Relaxed structures from a DFT study of an O vacancy in amorphous In-Ga-Zn oxide (In:Ga:Zn = 2:1:2)

They can include metastable forms and reference structures, such as a clean host or a free molecule. Learned potentials proposed many of the starting structures, and made any amorphous part.

A periodic cell (Ga14In28O90Zn28), relaxed in r2SCAN:
160
Lattice="12.618 0 0 0 12.618 0 0 0 12.618" pbc="T T T"
O 8.599 6.679 0.019
O 4.259 10.404 0.026
Zn 5.809 4.277 0.123
In 1.565 9.323 0.116
Ga 6.868 7.21 0.345
O 4.332 3.179 0.73
In 10.736 7.975 0.694
O 7.621 3.65 0.773
In 9.482 4.821 0.814
O 11.325 5.904 0.767
O 9.514 9.891 0.75
O 12.184 0.006 0.91
O 2.97 7.914 0.881
Zn 5.279 1.579 1.132
O 5.62 5.991 1.086
O 12.334 9.344 1.272
O 6.544 8.687 1.394
O 7.129 11.54 1.415
Ga 8.269 0.437 1.514
O 1.339 5.187 1.459
O 1.683 2.144 1.698
Ga 7.899 9.886 1.695
In 10.977 11.19 1.687
Zn 2.783 3.752 1.768
In 4.284 9.36 1.814
O 2.224 10.49 2.008
Zn 12.295 1.656 2.052
O 6.944 1.501 2.242
In 2.16 0.089 2.268
O 11.224 3.223 2.308
Zn 2.427 6.623 2.343
O 4.36 0.485 2.426
Zn 12.276 4.89 2.374
O 9.683 0.035 2.577
Ga 7.521 3.283 2.678
O 10.249 7.71 2.714
O 8.82 4.913 2.804
Zn 5.926 11.972 2.938
Zn 5.36 5.609 3.141
O 3.431 4.978 3.17
In 0.796 9.495 3.242
O 4.088 7.75 3.292
O 8.525 9.789 3.406
O 0.409 0.483 3.508
O 5.07 10.261 3.578
Ga 9.703 6.249 3.665
O 1.216 7.469 3.676
O 11.585 10.546 3.659
O 6.169 3.895 3.773
Zn 10.406 3.393 4.044
O 8.587 2.55 4.149
O 11.327 5.445 4.068
Zn 4.386 1.44 4.151
Zn 8.869 0.602 4.283
O 6.387 6.798 4.327
Ga 5.474 8.437 4.423
In 10.284 9.017 4.354
O 7.225 12.076 4.529
O 3.012 12.598 4.512
Ga 2.862 4.408 4.83
Zn 2.891 7.533 4.998
Ga 7.848 10.403 4.989
In 11.972 12.212 5.023
O 1.555 10.152 5.093
O 1.065 4.535 5.154
O 9.237 7.148 5.245
In 3.563 10.721 5.16
O 3.227 2.668 5.259
In 0.083 6.523 5.304
In 7.102 3.192 5.612
O 6.77 9.129 5.637
O 10.104 0.313 5.713
O 5.648 1.588 5.65
Zn 2.059 0.995 5.776
Ga 7.51 6.721 5.787
O 4.174 8.757 5.816
O 3.593 5.736 5.895
O 11.667 8.384 5.866
O 10.768 3.323 5.974
O 9.404 10.09 5.98
Zn 6.237 12.453 6.202
O 8.126 4.959 6.296
O 0.277 1.2 6.461
O 1.585 7.485 6.492
In 0.143 3.451 6.664
O 4.813 11.235 6.79
O 12.14 11.205 6.927
Zn 5.133 5.647 7.025
In 0.797 9.423 6.978
Zn 9.951 1.892 7.057
In 10.051 5.101 7.065
In 4.369 2.478 7.174
O 12.116 5.55 7.183
Zn 5.507 9.286 7.168
O 8.026 2.143 7.346
O 6.449 7.039 7.251
Zn 9.546 11.617 7.271
O 5.903 3.913 7.391
In 10.265 8.694 7.528
O 2.958 0.923 7.598
Zn 2.572 6.204 7.586
O 7.517 11.943 7.562
Ga 12.344 0.126 7.965
O 2.888 3.716 8.156
O 10.539 0.422 8.378
O 10.071 6.796 8.389
Zn 4.256 12.238 8.351
O 0.041 2.84 8.627
Ga 7.396 0.933 8.65
O 5.488 1.163 8.704
O 9.83 3.767 8.682
In 7.686 3.96 8.731
O 12.158 8.496 8.685
O 4.262 6.225 8.806
Ga 12.184 6.571 8.798
O 9.403 10.066 8.767
O 6.017 9.181 9.01
In 1.857 1.978 9.104
O 1.417 6.307 9.121
Zn 7.559 10.538 9.089
In 2.143 10.401 9.349
O 0.853 0.077 9.432
In 6.133 7.05 9.385
O 7.726 5.798 9.745
O 8.244 12.501 9.948
In 3.541 4.565 9.983
O 3.948 11.369 10.031
O 7.4 2.389 10.088
Ga 10.045 0.114 10.231
In 11.385 3.365 10.266
O 11.632 5.621 10.331
Zn 11.832 9.379 10.44
In 9.593 6.282 10.543
Ga 2.117 7.289 10.489
O 3.124 8.774 10.45
In 5.299 2.124 10.623
O 3.156 2.445 10.661
O 5.438 4.21 10.803
O 11.193 1.349 10.941
In 5.128 9.634 10.921
O 10.812 11.191 10.966
O 0.831 10.412 11.107
O 10.351 8.266 11.215
O 7.27 10.307 11.153
Zn 9.23 9.943 11.275
O 0.578 3.495 11.522
O 9.708 4.065 11.507
O 2.797 5.812 11.471
O 5.711 7.556 11.465
In 0.082 12.43 11.521
O 0.688 7.616 11.653
Zn 7.164 12.172 11.725
Zn 8.457 2.574 11.751
Zn 3.748 12.149 11.885
O 5.478 0.586 11.995
In 0.461 5.498 12.125
Zn 1.914 2.254 12.316
O 2.073 0.255 12.407
O 8.596 0.776 12.397
Zn 4.157 6.698 12.519

A periodic cell (Ga14In28O90Zn28), relaxed in r2SCAN:
160
Lattice="12.618 0 0 0 12.618 0 0 0 12.618" pbc="T T T"
O 8.61 6.698 0.038
O 4.161 10.37 0.008
Zn 5.816 4.285 0.13
In 1.645 9.381 0.132
Ga 6.876 7.225 0.347
O 4.343 3.181 0.732
In 10.712 7.989 0.718
O 9.521 9.884 0.743
O 7.63 3.665 0.776
In 9.496 4.832 0.821
O 11.34 5.924 0.763
O 12.214 0.001 0.931
O 2.979 7.909 0.888
Zn 5.28 1.576 1.131
O 5.632 6.001 1.09
O 12.363 9.342 1.255
O 1.345 5.196 1.447
O 6.545 8.707 1.393
O 7.136 11.545 1.413
Ga 8.274 0.447 1.502
O 1.685 2.146 1.696
Ga 7.918 9.895 1.695
In 10.98 11.185 1.666
Zn 2.787 3.752 1.755
In 4.313 9.35 1.819
O 2.237 10.498 2.037
Zn 12.295 1.657 2.061
O 6.948 1.506 2.237
In 2.154 0.093 2.275
O 11.227 3.231 2.298
Zn 2.433 6.622 2.344
O 4.365 0.48 2.425
Zn 12.283 4.897 2.363
O 9.688 0.039 2.561
Ga 7.525 3.287 2.677
O 10.271 7.719 2.743
O 8.834 4.916 2.811
Zn 5.938 11.976 2.941
Zn 5.364 5.619 3.145
O 3.435 4.976 3.16
In 0.788 9.49 3.236
O 4.107 7.741 3.294
O 8.531 9.791 3.419
O 0.415 0.504 3.533
O 5.08 10.261 3.58
Ga 9.713 6.252 3.675
O 1.227 7.469 3.681
O 11.58 10.545 3.655
O 6.176 3.903 3.772
Zn 10.407 3.397 4.035
Zn 4.387 1.434 4.15
O 8.591 2.549 4.145
O 11.339 5.444 4.067
Zn 8.881 0.6 4.272
O 6.402 6.802 4.33
Ga 5.485 8.438 4.428
In 10.287 9.021 4.388
O 7.235 12.077 4.532
O 3.012 12.597 4.51
Ga 2.866 4.399 4.818
Zn 2.901 7.522 5.001
Ga 7.854 10.405 5.003
In 11.977 12.2 5.029
O 1.546 10.155 5.092
O 1.072 4.529 5.151
In 3.559 10.719 5.151
O 3.227 2.661 5.254
In 0.091 6.523 5.302
O 9.246 7.136 5.26
O 5.65 1.588 5.648
In 7.104 3.191 5.608
O 6.772 9.131 5.645
O 10.106 0.304 5.711
Zn 2.052 0.99 5.772
Ga 7.515 6.723 5.798
O 4.173 8.758 5.811
O 3.605 5.723 5.884
O 11.672 8.382 5.891
O 10.765 3.32 5.967
O 9.398 10.083 6.024
Zn 6.238 12.454 6.199
O 8.121 4.957 6.314
O 0.273 1.182 6.473
O 1.596 7.468 6.496
In 0.142 3.435 6.65
O 4.812 11.238 6.783
O 12.121 11.187 6.94
Zn 9.956 1.885 7.048
Zn 5.134 5.647 7.033
In 0.81 9.414 6.979
In 10.056 5.109 7.054
In 4.366 2.482 7.17
O 12.124 5.533 7.17
Zn 5.497 9.287 7.168
O 8.035 2.148 7.342
O 6.446 7.039 7.256
Zn 9.543 11.629 7.288
O 5.903 3.911 7.387
O 2.957 0.927 7.594
Zn 2.566 6.142 7.57
In 10.295 8.716 7.587
O 7.518 11.946 7.564
Ga 12.331 0.107 7.979
O 2.887 3.725 8.149
Zn 4.263 12.247 8.342
O 10.53 0.426 8.392
O 10.087 6.793 8.393
Ga 7.396 0.949 8.647
O 0.047 2.852 8.62
O 5.49 1.171 8.701
O 9.834 3.793 8.687
In 7.691 3.978 8.717
O 12.201 8.455 8.692
O 4.261 6.217 8.815
Ga 12.206 6.537 8.78
O 9.38 10.042 8.846
O 6.01 9.182 9.005
In 1.853 1.975 9.099
O 1.437 6.269 9.122
Zn 7.528 10.553 9.084
In 2.148 10.426 9.337
O 0.851 0.074 9.436
In 6.127 7.056 9.391
O 7.724 5.807 9.75
O 8.237 12.524 9.945
In 3.531 4.558 9.992
O 3.955 11.385 10.026
O 7.398 2.414 10.081
Ga 10.03 0.162 10.273
In 11.398 3.385 10.263
O 11.654 5.627 10.335
Ga 2.168 7.292 10.447
O 3.16 8.778 10.385
In 9.601 6.269 10.541
In 5.303 2.128 10.626
Zn 12.047 9.093 10.569
O 3.157 2.44 10.654
O 5.43 4.215 10.815
In 5.135 9.649 10.92
O 11.201 1.394 10.951
O 10.801 11.275 11.031
Zn 9.311 9.95 11.138
O 7.273 10.311 11.142
O 0.854 10.405 11.11
O 10.387 8.241 11.221
O 0.599 3.517 11.514
O 9.71 4.097 11.504
O 2.797 5.828 11.475
O 5.714 7.567 11.472
In 0.057 12.412 11.52
O 0.72 7.669 11.596
Zn 8.451 2.606 11.744
Zn 7.178 12.171 11.716
Zn 3.744 12.163 11.875
O 5.478 0.58 11.994
In 0.478 5.524 12.113
Zn 1.892 2.246 12.309
O 2.064 0.254 12.397
O 8.591 0.805 12.386
Zn 4.168 6.698 12.524

A periodic cell (Ga14In28O90Zn28), relaxed in HSE06:
160
Lattice="12.618 0 0 0 12.618 0 0 0 12.618" pbc="T T T"
O 4.282 10.405 0.021
Zn 5.807 4.282 0.136
In 1.538 9.302 0.099
Ga 6.849 7.227 0.331
In 10.776 7.976 0.691
O 4.352 3.173 0.759
O 7.621 3.659 0.786
In 9.429 4.883 0.784
O 11.31 5.897 0.772
O 9.537 9.895 0.768
O 2.954 7.934 0.882
O 12.147 12.612 0.867
Zn 5.293 1.566 1.145
O 5.609 6.007 1.072
O 12.355 9.337 1.278
O 6.552 8.695 1.386
O 7.142 11.533 1.421
Ga 8.28 0.423 1.51
O 1.344 5.173 1.469
O 1.74 2.08 1.707
Ga 7.91 9.88 1.693
In 10.995 11.19 1.699
Zn 2.792 3.735 1.788
In 4.257 9.378 1.812
Zn 12.338 1.61 2.036
O 2.229 10.518 2.016
O 6.977 1.503 2.241
In 2.218 0.081 2.39
O 11.308 3.169 2.39
Zn 12.271 4.859 2.377
Zn 2.417 6.622 2.353
O 4.393 0.495 2.475
O 9.686 0.014 2.572
Ga 7.548 3.279 2.687
O 10.26 7.707 2.694
O 8.864 4.9 2.791
Zn 5.945 11.953 2.943
Zn 5.363 5.588 3.142
O 3.426 4.972 3.195
In 0.817 9.496 3.241
O 4.06 7.782 3.287
O 8.539 9.786 3.395
O 0.418 0.42 3.501
O 5.05 10.264 3.572
Ga 9.726 6.248 3.656
O 1.205 7.474 3.681
O 11.604 10.528 3.652
O 6.201 3.891 3.781
Zn 10.424 3.385 4.069
O 11.341 5.453 4.081
Zn 4.419 1.469 4.187
O 8.6 2.546 4.166
Zn 8.867 0.594 4.264
O 6.36 6.804 4.319
In 10.293 9.009 4.332
Ga 5.454 8.439 4.414
O 7.232 12.06 4.537
O 3.024 12.612 4.548
Ga 2.868 4.423 4.866
Zn 2.88 7.556 5.004
Ga 7.86 10.386 4.973
In 11.975 12.201 5.014
O 1.594 10.121 5.086
O 1.079 4.544 5.214
O 9.221 7.185 5.194
In 3.577 10.725 5.168
O 3.258 2.688 5.286
In 0.08 6.525 5.314
In 7.132 3.207 5.627
O 6.761 9.134 5.611
O 10.116 0.291 5.684
O 5.679 1.608 5.683
Zn 2.084 1.032 5.815
Ga 7.514 6.732 5.753
O 11.667 8.385 5.85
O 4.179 8.766 5.819
O 3.609 5.751 5.912
O 10.763 3.326 6.012
O 9.413 10.079 5.955
O 8.16 4.98 6.218
Zn 6.252 12.455 6.206
O 0.285 1.229 6.464
O 1.574 7.486 6.493
In 0.122 3.472 6.692
O 4.816 11.247 6.786
O 12.189 11.216 6.89
Zn 9.947 1.847 7.008
Zn 5.157 5.65 7.034
In 0.808 9.422 6.97
In 10.026 5.09 7.102
In 4.404 2.491 7.2
O 12.08 5.566 7.184
O 6.481 7.038 7.24
Zn 5.524 9.298 7.158
Zn 9.543 11.598 7.259
O 8.049 2.158 7.371
O 5.947 3.922 7.41
In 10.268 8.678 7.492
O 2.98 0.949 7.617
Zn 2.592 6.235 7.594
O 7.525 11.954 7.568
Ga 12.364 0.125 7.94
O 2.942 3.716 8.176
O 10.559 0.41 8.345
O 10.038 6.813 8.374
Zn 4.26 12.243 8.353
Ga 7.404 0.939 8.655
O 5.498 1.165 8.719
O 0.078 2.901 8.655
O 9.803 3.825 8.741
O 12.141 8.492 8.667
O 9.426 10.061 8.717
In 7.676 3.952 8.798
O 4.292 6.234 8.809
Ga 12.188 6.575 8.796
O 6.028 9.184 9.008
In 1.869 1.991 9.108
O 1.417 6.325 9.113
Zn 7.593 10.537 9.099
O 0.849 0.1 9.408
In 6.152 7.072 9.367
In 2.142 10.359 9.356
O 7.721 5.812 9.75
O 8.262 12.508 9.939
In 3.584 4.573 9.982
O 3.943 11.334 10.01
O 7.393 2.374 10.113
Ga 10.062 0.113 10.19
In 11.387 3.375 10.285
O 11.618 5.636 10.324
Zn 11.773 9.423 10.379
In 9.596 6.299 10.514
Ga 2.107 7.268 10.505
O 3.11 8.758 10.472
In 5.289 2.115 10.634
O 3.161 2.472 10.655
O 5.456 4.185 10.81
O 11.196 1.347 10.905
In 5.126 9.635 10.914
O 10.806 11.191 10.933
O 7.277 10.319 11.145
O 0.815 10.388 11.095
O 10.348 8.27 11.23
Zn 9.229 9.954 11.335
O 5.71 7.575 11.448
O 9.716 4.062 11.528
O 2.821 5.802 11.458
In 0.082 12.425 11.493
O 0.547 3.5 11.565
O 0.697 7.568 11.686
Zn 7.162 12.187 11.716
Zn 8.469 2.571 11.771
Zn 3.724 12.131 11.866
O 5.459 0.583 11.996
In 0.448 5.484 12.152
O 2.04 0.27 12.279
Zn 1.909 2.241 12.309
O 8.591 0.771 12.4
Zn 4.149 6.732 12.508
O 8.569 6.691 12.604
